Relaxed surfaces of IrAsSe (R-3)

Miller indices refer to the conventional cell with roughly a = 8.4 Å, c = 20.6 Å. A slab's termination, or an adsorbate's site, needn't be the most stable one. Unless it was free, the lattice is the bulk crystal's, which may come from another functional.

A (01-12) slab (16 As, 16 Ir and 16 Se atoms), relaxed in r2SCAN+rVV10 with the first 24 atoms held:
48
Lattice="8.413 0 0 0 8.4218 0 0 0 24.7097" pbc="T T F"
As 4.201 3.194 10.12
As 7.359 4.211 10.122
Se 3.226 0 10.174
Se 8.392 7.44 10.181
Ir 2.09 2.105 10.859
Ir 6.297 2.105 10.859
Ir 2.09 6.316 10.859
Ir 6.297 6.316 10.859
Se 0.954 4.211 11.544
Se 4.201 5.192 11.537
As 5.234 0 11.596
As 8.392 1.017 11.598
Se 3.06 2.09 13.148
Se 6.3 3.071 13.135
As 7.32 6.334 13.112
As 2.075 7.35 13.121
Ir 4.189 0 13.835
Ir 8.395 0 13.835
Ir 4.189 4.211 13.835
Ir 8.395 4.211 13.835
As 6.302 1.071 14.549
Se 2.078 5.351 14.535
Se 5.317 6.332 14.522
As 1.058 2.088 14.558
As 3.242 2.145 7.189
As 6.363 3.208 7.154
Se 7.381 6.33 7.191
Se 2.131 7.377 7.179
Ir 4.137 0.042 8.006
Ir 4.247 4.168 7.996
Ir 8.384 4.232 8.02
Ir 0.02 8.373 8.019
Se 6.303 1.144 8.536
Se 1.131 2.125 8.531
As 2.131 5.312 8.53
As 5.307 6.309 8.52
As 3.178 0.006 16.16
Se 4.196 3.244 16.178
Se 7.441 4.242 16.163
As 0.01 7.436 16.15
Ir 2.043 2.141 16.7
Ir 6.328 2.083 16.679
Ir 2.122 6.252 16.689
Ir 6.246 6.356 16.667
Se 5.255 0.044 17.502
Se 0.022 1.073 17.517
As 1.111 4.263 17.534
As 4.232 5.341 17.521

A (0001) slab (16 As, 16 Ir and 16 Se atoms), relaxed in r2SCAN+rVV10 with the first 18 atoms held:
48
Lattice="8.4218 0 0 -4.2109 7.2935 0 0 0 27.2319" pbc="T T F"
As 0 4.862 11.447
Ir 0 2.431 11.888
Ir 4.211 2.431 11.888
Ir -2.105 6.078 11.888
Ir 2.105 6.078 11.888
As 0 0 12.33
Se 5.192 0.548 13.206
Se 2.09 2.523 13.206
Se 5.351 4.223 13.206
As -1.071 3.07 14.026
As 2.088 4.831 14.026
As -1.017 6.686 14.026
Se 0 0 14.79
Ir 2.105 1.216 15.321
Ir 6.316 1.216 15.321
Ir 0 4.862 15.321
Ir 4.211 4.862 15.321
Se 4.211 2.431 15.852
As -0.146 2.333 7.454
As 2.263 6 7.454
As -2.117 6.254 7.454
Se 4.211 2.431 7.697
Ir 0 0 8.391
Ir 1.917 3.569 8.438
Ir -2.078 3.848 8.438
Ir 0.161 7.169 8.438
Se 0 4.862 9.054
As 6.38 0.095 9.784
As 1.103 1.721 9.784
As 5.149 5.477 9.784
Se 3.144 0.613 10.533
Se 6.319 2.416 10.533
Se 3.169 4.264 10.533
As 0.998 3.018 16.602
As -2.096 4.92 16.602
As 1.098 6.649 16.602
Se -0.979 1.883 17.438
Se 3.07 5.504 17.438
Se -2.091 7.201 17.438
As 4.211 2.431 18.345
Ir 0 0 18.701
Ir 2.041 3.598 18.668
Ir -2.115 3.727 18.668
Ir 0.075 7.262 18.668
As 0 4.862 19.1
Se 6.287 0.317 20.022
Se 1.342 1.69 20.022
Se 5.003 5.286 20.022

A (0001) slab (16 As, 16 Ir and 16 Se atoms), relaxed in r2SCAN+rVV10 with the first 18 atoms held:
48
Lattice="8.4218 0 0 -4.2109 7.2935 0 0 0 27.2319" pbc="T T F"
As 0 4.862 11.447
Ir 0 2.431 11.888
Ir 4.211 2.431 11.888
Ir -2.105 6.078 11.888
Ir 2.105 6.078 11.888
As 0 0 12.33
Se 5.192 0.548 13.206
Se 2.09 2.523 13.206
Se 5.351 4.223 13.206
As -1.071 3.07 14.026
As 2.088 4.831 14.026
As -1.017 6.686 14.026
Se 0 0 14.79
Ir 2.105 1.216 15.321
Ir 6.316 1.216 15.321
Ir 0 4.862 15.321
Ir 4.211 4.862 15.321
Se 4.211 2.431 15.852
As -0.155 2.334 7.46
As 2.267 5.992 7.46
As -2.112 6.261 7.46
Se 4.211 2.431 7.705
Ir 0 0 8.392
Ir 1.921 3.575 8.44
Ir -2.076 3.843 8.44
Ir 0.155 7.169 8.44
Se 0 4.862 9.056
As 6.379 0.096 9.784
As 1.105 1.721 9.784
As 5.149 5.476 9.784
Se 3.143 0.612 10.534
Se 6.32 2.416 10.534
Se 3.169 4.265 10.534
As 1.006 3.022 16.606
As -2.096 4.911 16.606
As 1.09 6.654 16.606
Se -0.968 1.881 17.435
Se 3.066 5.515 17.435
Se -2.098 7.191 17.435
As 4.211 2.431 18.33
Ir 0 0 18.702
Ir 2.056 3.617 18.667
Ir -2.106 3.705 18.667
Ir 0.051 7.265 18.667
As 0 4.862 19.089
Se 6.281 0.401 20.005
Se 1.418 1.653 20.005
Se 4.934 5.239 20.005

A (10-11) slab (16 As, 16 Ir and 16 Se atoms), relaxed in r2SCAN+rVV10 with the first 18 atoms held:
48
Lattice="8.413 0 0 -4.1977 7.291 0 0 0 27.2765" pbc="T T F"
As 2.093 1.202 11.47
Ir 0 0 11.932
Ir 4.207 0 11.932
Ir -2.099 3.645 11.932
Ir 2.108 3.645 11.932
As 2.122 6.089 12.395
As 5.251 1.828 13.226
Se -0.004 3.55 13.241
As -3.122 5.495 13.219
Se 3.244 2.989 14.047
Se -1.12 6.645 14.035
As -0.003 1.239 14.054
Se 2.12 6.089 14.844
Ir 2.108 1.213 15.37
Ir 6.314 1.213 15.37
Ir 0.009 4.859 15.37
Ir 4.215 4.859 15.37
Se 6.311 3.629 15.896
Se 3.07 4.083 7.2
Se 7.981 0.266 7.33
As 0.022 7.036 7.578
Se -2.055 3.626 7.85
Ir 4.198 2.29 8.535
Ir 2.163 5.99 8.496
Ir -0.024 2.395 8.609
Ir -2.102 6.127 8.56
Se 2.079 1.235 9.064
Se 0.951 4.305 9.791
As 4.231 6.006 9.823
Se 5.393 0.617 9.864
Se 4.218 3.685 10.607
As -1.033 5.466 10.609
As -1.041 1.816 10.657
As 4.209 1.244 16.701
Se 1.094 3.037 16.716
Se -3.157 6.69 16.71
As 7.422 0.509 17.465
As 3.083 4.218 17.535
Se 0.072 6.233 17.474
As 6.294 3.617 18.317
Ir -0.124 2.327 18.819
Ir 4.19 2.469 18.79
Ir -1.933 5.979 18.787
Ir 2.119 6.043 18.829
As 2.131 1.196 19.312
As 6.171 1.123 19.772
As 0.216 4.654 19.779
Se 4.284 5.297 20.033

A (01-15) slab (24 As, 24 Ir and 24 Se atoms), relaxed in r2SCAN+rVV10 with the first 28 atoms held:
72
Lattice="8.4218 0 0 4.2109 13.9607 0 0 0 24.6699" pbc="T T F"
Se 6.301 5.792 10.336
Se 7.44 13.666 10.747
As 4.211 3.165 10.813
As 3.14 6.672 10.781
Ir 2.105 1.889 11.027
Ir 6.316 1.889 11.027
Ir 4.211 8.87 11.027
Ir 8.422 8.87 11.027
As 8.422 0.614 11.24
Se 9.403 4.073 11.307
As 5.282 11.067 11.273
Se 10.543 11.947 11.718
As 10.545 9.534 12.139
As 7.405 3.47 12.589
Se 7.282 10.467 12.554
Se 8.422 7.014 12.685
Ir 2.105 5.694 12.82
Ir 6.316 5.694 12.82
Ir 4.211 12.675 12.82
Ir 8.422 12.675 12.82
Se 4.211 4.375 12.956
Se 5.351 0.922 13.087
As 5.228 7.918 13.052
As 2.088 1.854 13.501
Se 6.301 13.402 13.923
Se 3.229 7.315 14.334
As 7.35 0.321 14.367
As 4.211 10.775 14.4
Se 7.794 6.296 7.078
As 8.439 9.233 7.195
As 6.639 13.542 7.284
Ir 4.143 1.235 7.549
Ir 0.438 0.976 7.594
Ir 10.496 8.13 7.635
Ir 6.28 8.221 7.58
Se 5.183 10.399 7.626
As 5.21 3.348 7.723
As 4.204 7.016 7.726
Se 2.091 4.456 8.006
As 2.199 2.086 8.623
Se 7.352 2.852 8.857
As 3.191 9.847 8.948
Ir 4.216 5.061 9.184
Ir 8.463 5.111 9.229
Se 8.393 10.745 9.24
Ir 6.242 12.011 9.229
Se 4.147 13.254 9.161
Ir 10.478 12.051 9.274
As 5.257 0.302 9.442
Se 9.554 7.265 9.6
As 6.282 8.2 9.942
Ir 4.216 2.518 14.611
Ir 10.549 9.482 14.644
Ir 8.351 2.504 14.666
Ir 6.29 9.476 14.689
As 9.536 4.657 14.89
As 8.434 8.255 14.861
Se 9.398 11.692 14.964
Se 6.315 5.557 15.291
As 6.306 3.18 15.852
Se 3.126 4.036 16.212
Ir 4.143 6.273 16.241
Ir 8.462 6.333 16.228
As 7.298 11.155 16.187
Ir 6.297 13.312 16.28
Ir 10.664 13.445 16.295
Se 4.198 0.719 16.404
Se 4.189 12.007 16.585
As 8.622 0.986 16.666
Se 5.117 8.492 16.747
As 11.131 9.337 17.022
Se 10.484 6.938 17.462
